Relaxed structures from a DFT study of one Cr atom on free-standing monolayer 1H-MoS2 with one S vacancy in the upper face

They can include metastable forms and reference structures, such as a clean host or a free molecule. Learned potentials proposed many of the starting structures, and made any amorphous part.

A slab (CrMo27S53, net moment 2 μB), relaxed in r2SCAN+rVV10:
81
Lattice="14.2758 8.2421 0 -14.2758 8.2421 0 0 0 17" pbc="T T F"
Cr 12.655 7.307 6.164
S 0.042 0.025 7.562
S -1.598 2.796 7.609
S 11.051 8.287 7.595
S -1.572 13.67 7.596
S 1.622 13.703 7.61
S -4.775 2.777 7.693
S 1.619 2.754 7.651
S 4.77 2.754 7.714
S -9.493 5.494 7.691
S -6.34 5.507 7.716
S -3.175 5.512 7.705
S 0.011 5.516 7.692
S 3.183 5.497 7.716
S 6.34 5.495 7.718
S 9.501 5.486 7.674
S -4.76 8.243 7.725
S -1.583 8.242 7.715
S 1.599 8.241 7.717
S 4.758 8.241 7.725
S -11.081 8.268 7.651
S -7.924 8.251 7.716
S 7.907 8.25 7.698
S -6.347 10.986 7.718
S -3.177 10.966 7.698
S 0.018 10.961 7.694
S 3.186 10.979 7.706
S 6.346 10.993 7.714
Mo -1.544 0.963 9.095
Mo 0.064 14.669 9.097
Mo 1.552 0.895 9.157
Mo 0.005 3.647 9.203
Mo -3.159 3.662 9.234
Mo -11.115 6.423 9.202
Mo 11.127 6.425 9.172
Mo 9.512 9.178 9.225
Mo -1.571 11.892 9.226
Mo 1.591 11.919 9.235
Mo -6.343 3.674 9.266
Mo 3.171 3.653 9.257
Mo 6.349 3.666 9.276
Mo -7.931 6.419 9.267
Mo -4.753 6.412 9.277
Mo -1.58 6.407 9.261
Mo 1.593 6.407 9.268
Mo 4.761 6.41 9.281
Mo 7.942 6.418 9.252
Mo -9.527 9.162 9.257
Mo -6.345 9.161 9.281
Mo -3.168 9.159 9.273
Mo 0.01 9.155 9.267
Mo 3.176 9.162 9.278
Mo 6.347 9.162 9.273
Mo -4.747 11.911 9.253
Mo 4.759 11.913 9.262
S 11.21 8.263 10.698
S -1.515 13.82 10.698
S -4.738 2.743 10.801
S -1.53 2.673 10.751
S 1.534 2.667 10.764
S 4.749 2.742 10.824
S -9.546 5.518 10.797
S -6.346 5.499 10.83
S -3.155 5.473 10.817
S 0.005 5.458 10.797
S 3.166 5.477 10.828
S 6.365 5.503 10.827
S 9.573 5.528 10.775
S -11.199 8.237 10.764
S -7.95 8.246 10.828
S -4.753 8.245 10.836
S -1.577 8.237 10.825
S 1.589 8.239 10.83
S 4.763 8.246 10.836
S 7.962 8.251 10.811
S -6.328 11.003 10.827
S -3.15 11.013 10.811
S 0.006 11.01 10.802
S 3.162 11.016 10.818
S 6.345 11 10.825
S 1.551 13.824 10.753

A slab (CrMo27S53), relaxed in r2SCAN+rVV10:
81
Lattice="14.2758 8.2421 0 -14.2758 8.2421 0 0 0 17" pbc="T T F"
S -13.745 8.547 5.839
Cr 13.577 7.848 7.316
S -1.588 2.686 8.037
S 1.531 2.669 7.994
S 4.734 2.737 8.016
S -4.76 2.753 8.043
S -6.357 5.496 8.036
S -3.181 5.478 8.04
S -0.014 5.479 8.028
S 3.151 5.467 8.025
S 6.34 5.494 8.028
S 9.538 5.51 8.033
S -11.201 8.238 7.993
S -7.968 8.243 8.025
S -4.772 8.243 8.036
S -1.596 8.237 8.037
S 1.578 8.236 8.036
S 4.75 8.235 8.036
S 7.947 8.25 8.035
S 11.215 8.267 8.007
S -6.351 10.991 8.028
S -3.16 11.005 8.035
S 0.001 10.991 8.042
S 3.151 10.995 8.039
S 6.333 10.989 8.037
S 4.736 13.737 8.027
S -1.511 13.826 8.006
S 1.53 13.77 8.035
Mo 1.392 0.805 9.484
Mo -1.495 0.906 9.617
Mo -3.175 3.648 9.604
Mo -0.016 3.621 9.567
Mo 3.135 3.615 9.566
Mo 6.327 3.656 9.578
Mo -7.956 6.413 9.583
Mo -4.768 6.409 9.592
Mo -1.596 6.399 9.591
Mo 1.573 6.392 9.583
Mo 4.743 6.392 9.583
Mo 7.939 6.414 9.582
Mo 11.145 6.438 9.583
Mo -9.58 9.154 9.566
Mo -6.371 9.159 9.583
Mo -3.179 9.166 9.588
Mo -0.009 9.155 9.592
Mo 3.163 9.156 9.592
Mo 6.345 9.153 9.588
Mo 9.548 9.165 9.587
Mo -4.754 11.915 9.582
Mo -1.567 11.933 9.587
Mo 1.569 11.916 9.603
Mo 4.741 11.908 9.591
Mo 7.921 11.904 9.592
Mo 0.036 14.743 9.614
Mo 3.126 14.664 9.566
S 1.512 2.599 11.085
S 4.722 2.73 11.125
S 3.148 5.449 11.131
S -6.365 5.5 11.143
S -0.005 5.462 11.133
S 6.34 5.488 11.134
S 9.54 5.511 11.129
S -7.985 8.249 11.131
S -1.598 8.237 11.145
S 1.578 8.227 11.143
S 4.753 8.227 11.14
S 7.952 8.247 11.137
S 11.18 8.244 11.145
S -11.271 8.257 11.085
S -4.777 8.25 11.141
S -6.356 10.994 11.134
S -3.161 11.011 11.137
S -0.014 10.995 11.149
S 6.331 10.987 11.145
S 9.511 10.979 11.15
S -1.547 13.808 11.144
S 4.725 13.754 11.132
S -1.551 2.708 11.161
S -3.18 5.489 11.152
S 3.161 10.991 11.152
S 1.566 13.792 11.159

A slab (CrMo27S53, net moment 4 μB), relaxed in r2SCAN+rVV10:
81
Lattice="14.2758 8.2421 0 -14.2758 8.2421 0 0 0 17" pbc="T T F"
Cr 12.675 7.343 6.164
S 0.048 0.061 7.556
S -1.588 2.801 7.614
S 1.616 2.786 7.64
S -11.046 8.27 7.619
S 11.017 8.283 7.574
S -1.555 13.702 7.615
S 1.587 13.743 7.635
S -4.78 2.786 7.685
S 4.773 2.769 7.699
S -9.497 5.503 7.686
S -6.338 5.516 7.71
S -3.17 5.519 7.703
S 0.008 5.522 7.697
S 3.176 5.518 7.71
S 6.331 5.51 7.708
S 9.49 5.49 7.667
S -7.909 8.259 7.703
S -4.75 8.253 7.722
S -1.58 8.255 7.722
S 1.588 8.258 7.724
S 4.742 8.261 7.723
S 7.89 8.261 7.692
S -6.343 10.995 7.709
S -3.17 10.983 7.703
S 0.011 10.983 7.708
S 3.166 11.005 7.712
S 6.335 11.006 7.71
Mo -12.658 9.132 9.118
Mo 12.674 9.146 9.075
Mo 0.028 14.744 9.135
Mo -3.164 3.663 9.226
Mo 0.008 3.652 9.207
Mo 3.175 3.669 9.243
Mo -11.112 6.444 9.197
Mo 7.931 6.429 9.244
Mo 11.11 6.435 9.167
Mo -9.513 9.17 9.241
Mo 9.5 9.181 9.22
Mo -4.751 11.921 9.25
Mo -1.575 11.915 9.241
Mo 1.575 11.946 9.249
Mo -6.348 3.682 9.259
Mo 6.349 3.678 9.264
Mo -7.929 6.43 9.258
Mo -4.751 6.42 9.273
Mo -1.58 6.415 9.265
Mo 1.588 6.419 9.27
Mo 4.754 6.425 9.275
Mo -6.338 9.171 9.273
Mo -3.166 9.172 9.276
Mo 0.004 9.172 9.278
Mo 3.165 9.182 9.281
Mo 6.335 9.176 9.269
Mo 4.752 11.929 9.261
S -1.546 2.647 10.72
S 1.556 2.661 10.742
S 11.175 8.252 10.713
S -1.539 13.852 10.716
S -4.744 2.749 10.793
S 4.752 2.752 10.808
S -9.547 5.534 10.792
S -6.348 5.508 10.822
S -3.157 5.474 10.813
S 0.003 5.461 10.801
S 3.166 5.486 10.824
S 6.357 5.512 10.818
S 9.558 5.536 10.77
S -11.172 8.25 10.761
S -1.581 8.246 10.832
S -7.944 8.258 10.818
S -4.752 8.252 10.833
S 1.584 8.251 10.836
S 4.754 8.26 10.834
S 7.947 8.261 10.805
S -6.333 11.013 10.82
S -3.157 11.027 10.816
S -0.001 11.029 10.817
S 3.155 11.038 10.822
S 6.34 11.014 10.821
S 1.542 13.866 10.754

A slab (CrMo27S53), relaxed in r2SCAN+rVV10:
81
Lattice="14.2758 8.2421 0 -14.2758 8.2421 0 0 0 17" pbc="T T F"
S -0.002 15.876 5.834
Cr -0.001 0.802 7.316
S -1.549 2.638 8.013
S 1.547 2.638 8.013
S -9.527 5.515 8.033
S -6.349 5.506 8.042
S -3.169 5.477 8.04
S -0.001 5.469 8.039
S 3.166 5.477 8.04
S 6.347 5.506 8.042
S 9.525 5.515 8.033
S -1.586 8.247 8.034
S 1.584 8.247 8.034
S -11.16 8.275 8.042
S -7.945 8.259 8.045
S -4.755 8.254 8.042
S 4.753 8.254 8.041
S 7.943 8.259 8.045
S 11.158 8.275 8.042
S -9.516 10.988 8.048
S -6.342 11.001 8.041
S -3.157 11.022 8.03
S -0.001 11.017 8.021
S 3.155 11.022 8.03
S 6.34 11.001 8.042
S 9.514 10.988 8.048
S -1.544 13.825 7.999
S 1.542 13.825 7.999
Mo -0.001 14.877 9.491
Mo -3.162 3.633 9.592
Mo -0.001 3.614 9.59
Mo 3.159 3.633 9.592
Mo -6.347 3.673 9.597
Mo 6.345 3.673 9.597
Mo -11.135 6.446 9.572
Mo -7.94 6.426 9.596
Mo -4.752 6.413 9.593
Mo -1.584 6.402 9.588
Mo 1.581 6.402 9.587
Mo 4.75 6.413 9.593
Mo 7.938 6.426 9.596
Mo 11.133 6.446 9.572
Mo -12.748 9.081 9.622
Mo 12.746 9.082 9.622
Mo -9.533 9.168 9.609
Mo -6.346 9.168 9.597
Mo -3.162 9.181 9.589
Mo -0.001 9.177 9.583
Mo 3.16 9.181 9.589
Mo 6.344 9.168 9.597
Mo 9.531 9.168 9.609
Mo -4.747 11.927 9.588
Mo 4.745 11.927 9.588
Mo -1.562 11.963 9.571
Mo 1.56 11.963 9.571
S -9.547 5.516 11.138
S -3.164 5.475 11.143
S -0.001 5.468 11.135
S 3.162 5.475 11.143
S 6.345 5.508 11.15
S 9.545 5.516 11.138
S -4.747 8.255 11.146
S -1.581 8.25 11.139
S 1.579 8.25 11.139
S 4.744 8.254 11.146
S -6.334 11.005 11.148
S -3.143 11.034 11.137
S -0.001 11.03 11.13
S 3.141 11.034 11.137
S 6.332 11.005 11.148
S -1.493 13.875 11.091
S 1.492 13.875 11.091
S -1.548 2.679 11.151
S 1.546 2.679 11.15
S -4.751 2.758 11.155
S 4.749 2.758 11.155
S -6.347 5.508 11.15
S -11.159 8.232 11.166
S 11.157 8.232 11.166
S -7.936 8.252 11.157
S 7.934 8.252 11.157
